Relaxed point defects in LaNaTiO4 (P4/nmm)

Each is one defect in a periodic cell, named by the atoms that it adds and removes. Nearby atoms may have rearranged, and its site needn't be the most stable one. Unless it was free, the lattice is the bulk crystal's, which may come from another functional.

O in place of one Ti atom (La16Na16O65Ti15, charge -2), loosely relaxed in r2SCAN:
112
Lattice="7.5125 7.5125 0 -7.5125 7.5125 0 0 0 13.1201" pbc="T T T"
O 0.821 1.002 0.819
O 1.005 11.965 0.825
O -2.867 4.727 0.912
O 1.06 4.766 0.874
O 4.659 4.775 0.915
O -2.721 8.419 0.889
O 4.91 8.403 0.927
O 0.896 8.499 0.873
La -0.92 6.589 1.427
La 2.876 6.559 1.434
La -0.904 10.308 1.42
La 2.846 10.349 1.433
La -0.87 14.126 1.438
La -0.802 2.752 1.514
La -4.656 6.619 1.508
La -4.684 10.305 1.532
O 0.984 13.898 2.823
O 1.072 2.983 3.065
O -0.914 4.696 3.062
O 0.956 6.607 3.059
O -4.57 8.439 3.118
O 2.836 8.434 3.058
O -0.907 8.469 3.137
O 4.735 10.288 3.106
O -0.917 12.173 3.053
O -4.642 4.656 3.174
O 2.902 4.833 3.227
O -2.744 6.554 3.171
O 4.877 6.652 3.233
O 0.984 10.313 3.163
O -2.777 10.357 3.15
Ti -2.775 4.673 3.604
Ti 0.965 4.721 3.599
Ti -2.826 8.448 3.64
Ti 0.941 8.451 3.606
Ti -2.753 12.219 3.648
Ti 0.955 12.231 3.573
O -0.908 1.3 3.704
Ti 4.622 8.457 3.764
O 0.131 0.497 4.409
Na 2.351 2.435 5.086
Na -4.944 6.764 5.326
O 0.929 12.375 5.342
O -2.697 4.629 5.352
O 0.866 4.753 5.365
O -2.842 8.442 5.405
O 0.955 8.407 5.364
O -2.619 12.206 5.388
Na -0.892 2.962 5.462
Na -0.977 6.56 5.461
Na 2.71 6.566 5.504
O 4.318 8.455 5.472
Na -1.018 10.288 5.456
Na 2.751 10.379 5.468
O 0.498 1.121 5.639
Na -0.972 13.899 5.565
Na 4.592 4.632 7.607
Na -2.846 4.706 7.601
Na 0.952 4.651 7.607
Na -2.871 8.438 7.636
Na 0.911 8.45 7.637
Na 0.968 12.203 7.606
O 2.753 2.858 7.689
O -4.668 6.526 7.698
O -0.933 6.605 7.744
Na 4.735 8.45 7.668
O -0.837 10.289 7.732
O 2.779 10.437 7.747
Na 0.805 0.924 7.815
O -0.977 2.839 7.763
O 2.841 6.447 7.757
O 6.488 6.59 7.782
Ti 2.809 2.816 9.436
Ti -0.95 2.836 9.506
Ti 2.828 6.549 9.501
Ti -4.684 6.562 9.451
Ti -0.933 6.578 9.493
Ti 6.554 6.554 9.522
Ti -0.922 10.318 9.48
Ti 2.822 10.342 9.494
O 0.943 2.81 9.944
O -0.933 4.706 9.947
O -6.565 6.579 9.881
O -4.686 8.448 9.865
O 2.836 8.447 9.859
O -2.813 10.322 9.86
O -0.928 12.19 9.942
O -0.938 0.94 9.979
O -2.816 2.826 9.966
O -4.681 4.704 10.01
O 2.829 4.675 10.015
O -2.811 6.579 9.957
O 0.953 6.564 9.964
O 4.695 6.557 10.032
O -0.915 8.45 9.983
O 0.956 10.333 10.016
La -2.786 4.699 11.699
La 0.937 4.684 11.679
La -6.535 8.446 11.655
La 0.977 8.434 11.667
La -2.831 8.467 11.668
La 4.711 8.466 11.687
La -2.8 12.167 11.688
La 0.94 12.227 11.664
O -1.033 10.364 12.141
O -0.922 2.92 12.18
O -0.922 6.519 12.157
O -4.733 6.652 12.18
O 2.825 6.685 12.17
O -4.642 10.247 12.188
O 2.915 10.215 12.162
O -0.85 13.993 12.159

O in place of one Ti atom (La16Na16O65Ti15, charge -4), relaxed in r2SCAN:
112
Lattice="7.5125 7.5125 0 -7.5125 7.5125 0 0 0 13.1201" pbc="T T T"
O 0.944 4.826 0.838
O -6.571 8.435 0.766
O -2.682 8.441 0.845
O 4.562 8.443 0.841
O -2.822 4.701 0.887
O 4.698 4.699 0.885
O 0.941 8.442 0.877
O 0.945 12.102 0.852
La -0.927 6.571 1.431
La 2.812 6.577 1.429
La -0.93 10.318 1.431
La 2.814 10.314 1.429
La -0.888 2.757 1.514
La -4.754 6.614 1.521
La -4.744 10.265 1.518
La -0.877 14.129 1.524
O 0.941 2.962 2.952
O -4.547 8.434 2.981
O 6.425 8.44 2.969
O 0.945 13.937 3.029
O -0.944 4.716 3.1
O 2.828 4.719 3.1
O -2.783 6.553 3.124
O 0.941 6.584 3.128
O 4.666 6.556 3.118
O -0.918 8.444 3.121
O 2.801 8.445 3.128
O -2.786 10.334 3.092
O 0.941 10.296 3.1
O 4.67 10.332 3.091
O -0.95 12.166 3.108
O 2.832 12.164 3.115
Ti -2.808 4.683 3.599
Ti 0.943 4.661 3.601
Ti 0.941 8.442 3.634
Ti 4.721 8.448 3.603
Ti -2.836 8.452 3.599
Ti -2.821 12.2 3.601
Ti 0.938 12.21 3.602
O 0.884 1.135 4.972
Na -5.06 6.979 5.238
O -2.773 4.647 5.34
O -2.837 12.18 5.34
O 0.936 4.644 5.374
Na -1.004 6.515 5.448
Na 2.865 6.497 5.447
Na 6.94 6.988 5.359
O -2.878 8.46 5.369
O 0.939 8.45 5.395
O 4.762 8.466 5.373
Na 2.86 10.406 5.449
O 0.936 12.198 5.368
Na -0.699 2.593 5.464
Na -4.999 10.018 5.507
Na -0.986 10.399 5.453
O -6.48 8.209 6.396
Na -2.82 12.201 7.55
Na 0.945 4.64 7.612
Na -2.817 4.671 7.552
Na -2.977 8.413 7.593
Na 4.807 8.438 7.604
Na 0.923 8.465 7.642
Na 0.955 12.491 7.554
O -0.961 6.547 7.747
O 2.836 6.548 7.747
O -0.983 10.341 7.74
O 2.856 10.343 7.74
O -1.06 2.958 7.768
O 2.947 2.987 7.77
O -4.48 6.384 7.759
O 6.371 6.412 7.752
Na 0.926 0.991 8.354
Ti -0.979 2.859 9.504
Ti 2.86 2.862 9.502
Ti -4.645 6.524 9.48
Ti 6.525 6.53 9.477
Ti -0.943 6.574 9.499
Ti 2.819 6.574 9.501
Ti -0.943 10.333 9.487
Ti 2.815 10.333 9.49
O -4.68 8.45 9.825
O 6.56 8.449 9.844
O 0.939 14.067 9.801
O 0.941 2.827 9.868
O 0.938 6.573 9.932
O -0.94 8.452 9.935
O 2.819 8.453 9.935
O 0.937 10.325 9.925
O -0.946 4.711 10.015
O 2.824 4.714 10.023
O -2.798 6.565 10.032
O 4.678 6.568 10.024
O -2.802 10.339 10.022
O 4.68 10.336 10.01
O -0.949 12.192 10.012
O 2.825 12.188 10.023
La -2.818 4.691 11.712
La 0.937 4.697 11.678
La -6.569 8.434 11.65
La -2.827 8.453 11.677
La 0.942 8.45 11.674
La 4.701 8.451 11.677
La -2.812 12.21 11.714
La 0.936 12.212 11.673
O -0.911 2.781 12.142
O -4.734 6.603 12.144
O -0.918 6.591 12.149
O 2.8 6.591 12.146
O -4.724 10.289 12.145
O -0.897 14.111 12.144
O -0.912 10.312 12.152
O 2.795 10.31 12.15

O in place of one Ti atom (La16Na16O65Ti15, charge -1, atomic moments summing to 0.9 μB), loosely relaxed in r2SCAN:
112
Lattice="7.5125 7.5125 0 -7.5125 7.5125 0 0 0 13.1201" pbc="T T T"
O 0.763 0.952 0.82
O -2.862 4.675 0.925
O 1.053 4.773 0.865
O 4.672 4.785 0.919
O -2.677 8.436 0.876
O 4.933 8.408 0.939
O 0.886 8.486 0.867
O 1.008 12.077 0.851
La -0.933 6.593 1.41
La 2.867 6.552 1.406
La -0.906 10.302 1.417
La 2.842 10.361 1.421
La -0.879 14.09 1.415
La -0.825 2.768 1.459
La -4.72 6.609 1.511
La -4.71 10.307 1.507
O 1.03 2.974 3.032
O -4.593 8.446 3.034
O 2.829 8.425 3.04
O 0.93 13.956 2.969
O -2.735 2.75 3.138
O -0.923 4.709 3.074
O -2.783 6.551 3.137
O 0.951 6.607 3.051
O 0.987 10.31 3.127
O -2.808 10.352 3.118
O -0.925 12.147 3.093
O 2.891 4.826 3.19
O -0.93 8.466 3.151
O 2.86 12.162 3.177
O 4.914 6.661 3.276
Ti -2.777 4.68 3.586
Ti 0.96 4.713 3.579
Ti -2.864 8.444 3.598
Ti 0.915 8.452 3.585
Ti -2.772 12.203 3.62
Ti 0.95 12.231 3.593
Ti 4.556 8.453 3.767
O -0.858 1.352 3.968
O 0 0.544 4.711
Na 2.677 2.708 5.257
O -2.733 4.713 5.342
O 0.931 8.418 5.344
O 0.899 4.742 5.353
Na -4.665 6.56 5.372
O -2.903 8.449 5.369
Na -1.016 10.221 5.445
O -2.726 12.111 5.371
O 0.928 12.287 5.37
O 0.756 1.252 5.543
Na -0.89 3.143 5.503
Na -0.957 6.601 5.452
Na 2.673 6.556 5.499
O 4.232 8.456 5.467
Na 2.684 10.363 5.498
Na -1.017 13.651 5.557
Na 4.58 4.618 7.623
Na -2.854 4.699 7.615
Na 0.978 4.697 7.62
Na -2.847 8.439 7.617
Na 0.908 8.449 7.62
O -0.978 2.781 7.736
O 2.773 2.864 7.683
O -4.662 6.5 7.704
O -0.932 6.624 7.736
O 6.543 6.658 7.729
Na 4.67 8.448 7.662
O -0.871 10.25 7.72
Na 0.99 12.191 7.652
Na 0.872 0.904 7.84
O 2.82 6.455 7.75
O 2.797 10.438 7.758
Ti 2.814 2.816 9.437
Ti -0.948 2.823 9.484
Ti -4.677 6.556 9.458
Ti -0.934 6.579 9.486
Ti 2.826 6.552 9.496
Ti 6.564 6.566 9.479
Ti -0.927 10.311 9.468
Ti 2.825 10.341 9.504
O -4.686 8.447 9.846
O 0.942 2.806 9.92
O -0.934 4.696 9.901
O -6.565 6.577 9.881
O 2.836 8.447 9.866
O -2.814 10.324 9.877
O -0.929 12.198 9.87
O -0.934 0.937 9.992
O -2.809 2.819 9.972
O -4.68 4.701 10.021
O 2.829 4.677 10
O -2.811 6.574 9.956
O 0.951 6.565 9.96
O 4.703 6.564 9.984
O -0.92 8.449 9.997
O 0.952 10.33 9.992
La -6.532 8.443 11.646
La -2.782 4.698 11.694
La 0.929 4.676 11.662
La 0.975 8.444 11.659
La -2.836 8.457 11.664
La 4.711 8.451 11.676
La -2.785 12.184 11.665
La 0.928 12.224 11.651
O -0.929 6.492 12.147
O -1 10.41 12.138
O -0.883 13.962 12.137
O -0.917 2.934 12.182
O -4.727 6.673 12.182
O 2.845 6.681 12.156
O -4.663 10.235 12.179
O 2.895 10.208 12.167

O in place of one Ti atom (La16Na16O65Ti15, charge -3, atomic moments summing to 0.8 μB), loosely relaxed in r2SCAN:
112
Lattice="7.5125 7.5125 0 -7.5125 7.5125 0 0 0 13.1201" pbc="T T T"
O 0.919 0.935 0.81
O -2.834 4.711 0.908
O 0.943 4.734 0.862
O 4.72 4.742 0.89
O -2.753 8.43 0.863
O 4.642 8.4 0.87
O 0.93 8.457 0.85
O 0.909 12.156 0.872
La -0.951 6.565 1.413
La 2.826 6.554 1.423
La -0.955 10.337 1.42
La 2.805 10.325 1.418
La -0.863 2.722 1.54
La 2.736 2.746 1.543
La -4.795 6.641 1.548
La -0.908 14.114 1.534
O 0.927 2.926 3.092
O -0.959 4.708 3.099
O 2.814 4.708 3.103
O -2.81 6.556 3.126
O 0.931 6.584 3.067
O -4.59 8.447 3.089
O -0.93 8.446 3.078
O 2.793 8.448 3.075
O 6.443 8.421 3.105
O -2.811 10.33 3.083
O 0.932 10.304 3.07
O 4.672 10.331 3.081
O 2.817 12.182 3.102
O 0.904 13.959 3.125
O 4.648 6.548 3.194
O -0.967 12.155 3.173
Ti -2.823 4.685 3.548
Ti 0.928 4.676 3.606
Ti 4.673 4.672 3.632
Ti -2.837 8.447 3.598
Ti 0.931 8.442 3.573
Ti 4.687 8.451 3.621
Ti 0.933 12.198 3.624
Na 7.082 7.126 5.018
O -2.818 4.667 5.314
O 0.927 8.436 5.339
Na -1.07 2.912 5.408
O 0.89 4.791 5.371
Na -4.539 6.456 5.398
Na 2.787 6.509 5.449
O -2.762 8.442 5.366
O 4.655 8.559 5.381
Na -4.756 10.159 5.389
O -2.947 12.059 5.365
O 1.018 12.113 5.383
Na -0.905 6.575 5.453
Na -0.978 10.333 5.45
Na 2.79 10.324 5.464
O 0.705 1.582 5.711
O -6.02 8.027 5.907
Na 0.962 4.609 7.605
Na -2.817 4.663 7.591
Na -2.864 8.444 7.609
Na 4.743 8.41 7.604
Na 0.942 8.48 7.612
Na -2.788 12.23 7.565
Na 0.903 12.346 7.59
O 2.882 2.902 7.728
O -4.544 6.39 7.745
O 2.837 6.575 7.74
O 6.525 6.564 7.708
O -0.951 10.321 7.74
O -1.041 2.905 7.754
O -0.981 6.563 7.752
O 2.835 10.33 7.76
Na 0.877 0.988 8.04
Ti -0.976 2.848 9.501
Ti -4.659 6.529 9.479
Ti -0.948 6.571 9.502
Ti 2.816 6.571 9.491
Ti 6.552 6.56 9.455
Ti -4.673 10.349 9.47
Ti -0.942 10.328 9.49
Ti 2.81 10.326 9.509
O -4.693 8.442 9.831
O 0.942 14.079 9.837
O -0.937 0.94 9.878
O 0.935 2.814 9.866
O 0.935 6.569 9.933
O -0.948 12.205 9.945
O -0.95 4.701 9.999
O 2.819 4.7 9.981
O -2.814 6.561 10.029
O 4.69 6.571 9.97
O -0.953 8.449 9.954
O 2.815 8.447 9.963
O -2.815 10.333 9.976
O 0.932 10.325 9.962
O 4.681 10.331 10.003
O 2.817 12.193 10.024
La -2.817 4.684 11.721
La 0.938 4.671 11.68
La -6.569 8.439 11.651
La 0.929 8.442 11.664
La 4.719 8.441 11.679
La -2.855 8.458 11.68
La -2.812 12.208 11.691
La 0.917 12.238 11.679
O -0.922 6.567 12.148
O 2.806 6.566 12.139
O -0.957 10.348 12.14
O -0.907 14.095 12.146
O -0.925 2.784 12.161
O -4.758 6.618 12.168
O -4.72 10.282 12.157
O 2.814 10.312 12.158

O in place of one Ti atom (La16Na16O65Ti15, charge +1, atomic moments summing to 0.9 μB), loosely relaxed in r2SCAN:
112
Lattice="7.5125 7.5125 0 -7.5125 7.5125 0 0 0 13.1201" pbc="T T T"
O 0.801 1.005 0.781
O 4.704 4.731 0.942
O 0.957 4.786 0.885
O 0.94 8.424 0.924
O -2.788 8.457 0.907
O -2.814 4.675 0.951
O 4.836 8.474 0.95
O 0.97 12.294 0.98
La -0.836 2.784 1.417
La -4.612 6.59 1.423
La -0.896 6.567 1.429
La 2.832 6.552 1.435
La 6.557 6.599 1.37
La -0.961 10.305 1.447
La 2.779 2.787 1.485
La 2.915 10.312 1.453
O 0.978 13.869 2.76
O 0.974 2.928 3.037
O -4.618 8.404 3.018
O -0.904 4.698 3.138
O -0.95 8.459 3.149
O 2.822 8.456 3.126
O 0.962 10.311 3.085
O -0.932 12.169 3.15
O -2.685 2.75 3.194
O 2.853 4.752 3.156
O -2.769 6.549 3.175
O 0.951 6.584 3.151
O 4.777 6.612 3.191
O -2.822 10.331 3.154
O 2.876 12.127 3.181
O -0.8 0.875 3.419
Ti -2.776 4.671 3.623
Ti 0.971 4.689 3.643
Ti -2.853 8.446 3.634
Ti 0.909 8.44 3.606
Ti -2.797 12.209 3.612
Ti 0.956 12.151 3.589
Ti 4.595 8.435 3.721
O 0.396 0.774 4.137
O 0.953 12.327 5.335
O 0.227 0.831 5.449
Na 2.88 2.91 5.419
O 0.965 4.641 5.403
O -2.767 4.694 5.379
Na -4.583 6.48 5.421
O 4.464 8.441 5.445
O -2.915 8.462 5.391
O 0.916 8.471 5.354
O -2.802 12.18 5.371
Na -0.998 3.003 5.496
Na -0.96 6.565 5.462
Na 2.745 6.557 5.51
Na -1.015 10.29 5.465
Na 2.782 10.323 5.503
Na -1.072 13.828 5.522
Na 0.915 8.453 7.619
Na 0.96 12.215 7.626
Na 0.885 0.929 7.739
O -0.953 2.797 7.741
O 2.806 2.821 7.713
Na -2.835 4.696 7.666
Na 0.96 4.699 7.667
Na 4.657 4.698 7.67
O -4.72 6.571 7.713
O -0.909 6.608 7.727
Na -2.849 8.449 7.654
Na 4.723 8.448 7.673
O -0.91 10.325 7.723
O 2.796 10.375 7.746
O 2.802 6.56 7.757
O 6.556 6.584 7.753
Ti -0.945 2.834 9.488
Ti 2.824 2.828 9.465
Ti -4.687 6.575 9.466
Ti -0.928 6.589 9.475
Ti 2.814 6.583 9.502
Ti 6.562 6.567 9.501
Ti -0.927 10.332 9.469
Ti 2.812 10.34 9.49
O 0.946 2.821 9.932
O -0.935 4.712 9.932
O -6.567 6.574 9.948
O -2.811 6.583 9.926
O -4.685 8.457 9.922
O -2.807 10.333 9.939
O -0.943 0.946 9.973
O -2.822 2.829 9.975
O -4.692 4.706 9.981
O 2.825 4.698 9.967
O 0.943 6.586 9.995
O 4.694 6.579 9.975
O -0.928 8.465 9.979
O 2.823 8.467 9.968
O 0.944 10.348 9.994
O -0.931 12.204 9.957
La 0.955 0.962 11.635
La 0.939 4.702 11.647
La -2.822 8.453 11.639
La 0.939 12.232 11.632
La -2.789 4.713 11.678
La 0.948 8.462 11.685
La 4.699 8.459 11.658
La -2.811 12.196 11.681
O -0.925 2.902 12.15
O -0.937 14.023 12.137
O -4.664 6.601 12.173
O -0.979 6.576 12.182
O 2.868 6.618 12.194
O -4.681 10.31 12.19
O 2.815 10.331 12.228
O -0.916 10.373 12.214

Na in place of one O atom (La16Na17O63Ti16, charge +1), loosely relaxed in r2SCAN:
112
Lattice="7.5125 7.5125 0 -7.5125 7.5125 0 0 0 13.1201" pbc="T T T"
O 0.868 4.696 0.898
O -2.797 4.759 0.905
O -2.893 8.446 0.929
O -6.498 8.45 0.929
O 1.015 8.52 0.923
O 4.62 8.517 0.923
O -2.746 12.211 0.897
O 0.919 12.266 0.905
La 2.819 2.844 1.389
La -0.951 2.876 1.41
La -4.699 6.579 1.416
La -0.988 6.582 1.411
La 2.818 6.633 1.409
La -0.932 10.386 1.41
La 2.822 10.369 1.436
La -0.887 14.094 1.411
O -0.916 0.968 3.042
O -0.962 8.481 3.043
O -2.794 2.85 3.145
O 1.004 2.852 3.095
O 2.817 4.78 3.075
O 0.911 6.604 3.06
O 4.724 6.603 3.062
O -2.882 10.365 3.094
O 0.917 10.362 3.143
O -0.956 4.736 3.161
O -6.475 6.609 3.196
O -2.915 6.61 3.196
O 2.817 8.487 3.218
O -0.922 12.249 3.159
O 2.817 12.179 3.188
Ti 0.948 0.991 3.563
Ti 0.947 4.733 3.57
Ti 4.688 4.732 3.57
Ti -2.827 8.504 3.562
Ti 0.901 8.464 3.555
Ti 4.733 8.465 3.554
Ti -2.825 4.718 3.667
Ti 0.947 12.23 3.668
O 1.02 1.059 5.32
O 4.649 4.75 5.323
O 0.987 4.751 5.324
O 0.846 8.42 5.317
O 4.787 8.42 5.316
O -2.904 8.576 5.319
Na -0.886 2.796 5.444
O -2.76 4.711 5.432
Na 2.817 6.472 5.445
Na -0.864 6.613 5.445
Na 6.497 6.613 5.444
Na -4.697 7.073 5.397
Na 2.817 9.742 5.39
Na -0.998 10.303 5.444
O 0.881 12.22 5.432
Na 2.819 2.899 5.455
Na 2.818 12.177 6.552
Na 0.917 1.016 7.609
Na 1.049 4.701 7.615
Na 4.584 4.7 7.615
O -4.693 6.635 7.641
Na 0.875 8.424 7.61
Na 4.76 8.423 7.61
Na -2.799 8.533 7.61
O 2.818 10.233 7.639
O -0.856 2.826 7.738
O 2.818 2.884 7.748
Na -2.265 4.733 7.679
O -0.869 6.627 7.738
O 2.817 6.599 7.736
O 6.507 6.624 7.738
O -1.023 10.341 7.738
Na 0.39 12.242 7.678
Ti -4.694 6.591 9.406
Ti 2.818 10.335 9.404
Ti -0.915 2.83 9.497
Ti 2.818 2.844 9.502
Ti -0.919 6.619 9.497
Ti 2.818 6.611 9.49
Ti 6.555 6.618 9.497
Ti -0.963 10.343 9.497
O -4.694 4.708 9.843
O -2.818 2.84 9.898
O -0.938 4.724 9.924
O 2.818 4.732 9.95
O -6.568 6.591 9.907
O -2.82 6.591 9.906
O -4.695 8.461 9.92
O 0.941 10.353 9.896
O -0.94 12.236 9.925
O -0.93 0.967 9.972
O 0.947 2.837 9.997
O 0.945 6.62 9.986
O 4.69 6.62 9.984
O -0.946 8.48 9.972
O 2.818 8.491 9.979
O -2.824 10.352 9.998
La -2.841 4.715 11.631
La 0.966 12.23 11.629
La 0.938 4.734 11.66
La 4.694 4.736 11.66
La -6.556 8.447 11.654
La -2.833 8.451 11.653
La 0.943 8.508 11.666
La 4.691 8.507 11.669
O 2.817 2.829 12.144
O -4.694 6.571 12.133
O -0.978 2.834 12.157
O -0.959 6.62 12.158
O 2.816 6.578 12.177
O 6.594 6.617 12.157
O -0.9 10.349 12.158
O 2.817 10.421 12.163

Na in place of one O atom (La16Na17O63Ti16, charge +3), loosely relaxed in r2SCAN:
112
Lattice="7.5125 7.5125 0 -7.5125 7.5125 0 0 0 13.1201" pbc="T T T"
O -2.814 4.679 0.919
O 0.965 4.73 0.922
O 4.699 4.708 0.918
O 0.923 8.448 0.9
O 0.966 12.175 0.922
O -2.83 8.453 0.955
O 4.893 8.453 0.956
O 0.723 0.941 1.209
La -1.009 2.921 1.383
La 2.893 2.899 1.422
La -4.609 6.488 1.421
La -0.914 6.604 1.433
La 2.845 6.603 1.421
La -0.904 10.298 1.433
La 2.835 10.3 1.423
La -1.01 13.984 1.38
Ti 0.888 0.939 3.082
O 0.946 2.842 3.11
O -4.659 4.663 3.113
O 2.854 4.728 3.109
O -2.827 6.571 3.142
O 0.97 6.591 3.105
O 2.856 8.452 3.092
O -2.828 10.331 3.136
O 0.969 10.313 3.11
O 0.945 14.061 3.101
O -2.747 2.786 3.173
O -0.923 4.718 3.172
O 4.766 6.605 3.175
O -4.751 8.452 3.237
O -0.929 8.451 3.177
O -0.924 12.186 3.172
Ti -2.802 4.693 3.616
Ti 0.982 4.734 3.576
Ti -2.812 8.451 3.617
Ti 0.97 8.452 3.607
Ti -2.802 12.208 3.615
Ti 0.981 12.171 3.576
Ti 4.691 8.451 3.749
O -0.797 0.939 3.937
O 1.016 4.726 5.332
O 1.013 12.184 5.331
Na -0.902 3.445 5.428
O -2.816 4.731 5.371
O -2.808 8.453 5.363
O 0.955 8.452 5.354
O -2.817 12.17 5.37
Na -0.907 13.461 5.428
Na -4.497 6.409 5.458
Na 2.749 6.573 5.494
Na -0.911 6.714 5.453
O 4.359 8.449 5.468
Na -0.91 10.187 5.453
Na 2.752 10.329 5.495
Na -4.496 10.488 5.456
Na 6.438 8.452 6.263
O -0.81 2.704 7.624
Na 1.015 4.741 7.639
Na 0.878 8.441 7.646
Na -2.773 8.452 7.646
Na 1.014 12.164 7.637
O -0.808 14.201 7.623
Na 4.621 4.647 7.667
Na -2.888 4.735 7.67
O -4.694 6.59 7.739
O -0.923 6.611 7.724
Na 4.171 8.451 7.742
O -4.697 10.315 7.738
O -0.918 10.292 7.723
O 2.751 6.509 7.761
O 2.753 10.397 7.761
Na -6.349 8.451 8.046
Ti -0.924 2.797 9.395
Ti 6.59 6.593 9.393
Ti -4.674 6.564 9.495
Ti -0.93 6.576 9.469
Ti 2.799 6.552 9.51
Ti -4.673 10.339 9.494
Ti -0.929 10.327 9.467
Ti 2.799 10.35 9.509
O -2.793 2.803 9.872
O 0.943 2.784 9.937
O -0.924 4.666 9.861
O -6.57 6.607 9.938
O 4.72 6.587 9.87
O -4.692 8.452 9.948
O 2.817 8.451 9.887
O -0.924 12.237 9.86
O -0.908 0.939 9.972
O -4.689 4.708 10.015
O 2.823 4.682 10.014
O -2.809 6.567 9.97
O 0.935 6.56 10.004
O -0.93 8.451 9.967
O -2.808 10.336 9.968
O 0.935 10.345 10.006
La -2.767 4.674 11.624
La -6.563 8.451 11.622
La 0.962 8.455 11.646
La 4.703 8.453 11.648
La -2.769 12.23 11.624
La 0.916 4.681 11.66
La -2.814 8.451 11.675
La 0.916 12.224 11.663
O -0.918 2.872 12.173
O -0.958 6.535 12.181
O 2.897 6.643 12.158
O -4.769 6.659 12.209
O -4.766 10.248 12.208
O 2.901 10.262 12.16
O -0.965 10.371 12.181
O -0.917 14.033 12.172

Na in place of one O atom (La16Na17O63Ti16, charge +2, atomic moments summing to 0.6 μB), loosely relaxed in r2SCAN:
112
Lattice="7.5125 7.5125 0 -7.5125 7.5125 0 0 0 13.1201" pbc="T T T"
O -2.782 4.742 0.903
O 0.854 4.71 0.9
O 1.003 8.521 0.933
O 4.632 8.517 0.934
O -2.731 12.227 0.9
O 0.904 12.249 0.903
O -6.426 8.445 0.982
O -2.963 8.441 0.98
La 2.82 2.871 1.341
La -0.972 2.891 1.401
La -4.697 6.54 1.366
La -0.97 6.564 1.401
La 2.817 6.643 1.4
La -0.912 10.403 1.402
La 2.821 10.351 1.427
La -0.906 14.076 1.399
O -0.927 0.966 3.059
O 1.03 2.834 3.081
O 2.818 4.776 3.058
O 0.913 6.603 3.077
O 4.722 6.602 3.077
O -0.951 8.478 3.06
O -2.908 10.347 3.08
O -2.796 2.849 3.164
O -0.959 4.738 3.174
O -6.44 6.626 3.185
O -2.951 6.626 3.187
O 2.817 8.488 3.218
O 0.918 10.361 3.164
O 2.817 12.177 3.164
O -0.919 12.251 3.173
Ti 0.872 0.986 3.537
Ti -2.75 8.499 3.538
Ti 0.953 4.729 3.566
Ti 4.682 4.728 3.566
Ti 0.927 8.462 3.572
Ti 4.707 8.462 3.572
Ti -2.835 4.716 3.672
Ti 0.957 12.229 3.671
O 1.01 1.059 5.284
O 0.997 4.733 5.317
O 4.639 4.734 5.318
O 0.869 8.419 5.326
O 4.764 8.417 5.326
O -2.891 8.572 5.285
Na -0.902 2.813 5.447
O -2.782 4.722 5.434
Na -0.817 6.578 5.449
Na 6.454 6.578 5.449
Na -4.697 7.075 5.404
Na 2.819 9.772 5.405
Na -0.978 10.324 5.447
O 0.904 12.233 5.433
Na 2.819 2.92 5.462
Na 2.815 6.472 5.45
Na 2.817 12.201 6.599
Na 0.913 1.014 7.596
Na 1.057 4.699 7.624
Na 4.576 4.695 7.623
O -4.696 6.68 7.649
Na 0.892 8.428 7.622
Na 4.74 8.431 7.622
Na -2.794 8.532 7.597
O 2.815 10.234 7.642
O -0.852 2.832 7.732
O 2.815 2.847 7.748
Na -2.256 4.731 7.684
O -0.87 6.623 7.732
O 2.818 6.603 7.731
O 6.504 6.621 7.732
O -1.025 10.346 7.732
Na 0.379 12.245 7.684
Ti -4.696 6.605 9.411
Ti 2.817 10.336 9.404
Ti -0.913 2.83 9.489
Ti 2.817 2.836 9.501
Ti -0.918 6.62 9.488
Ti 2.818 6.611 9.483
Ti 6.554 6.619 9.488
Ti -0.965 10.343 9.489
O -4.694 4.714 9.819
O -2.816 2.841 9.899
O -0.937 4.725 9.929
O 2.818 4.728 9.927
O -6.572 6.601 9.912
O -2.818 6.6 9.91
O 0.938 10.354 9.899
O -0.94 12.237 9.93
O -0.932 0.968 9.967
O 0.945 2.832 9.999
O 0.944 6.619 9.985
O 4.691 6.619 9.984
O -4.696 8.464 9.979
O -0.944 8.481 9.967
O 2.818 8.491 9.976
O -2.823 10.345 9.998
La -2.844 4.713 11.612
La 0.942 4.736 11.644
La 4.694 4.736 11.645
La 0.969 12.229 11.611
La -6.57 8.45 11.657
La -2.82 8.451 11.654
La 0.947 8.505 11.662
La 4.687 8.508 11.663
O 2.817 2.885 12.143
O -4.693 6.525 12.13
O -0.963 2.813 12.169
O -0.972 6.641 12.17
O 2.818 6.569 12.178
O 6.607 6.641 12.17
O -0.913 10.326 12.169
O 2.817 10.425 12.163
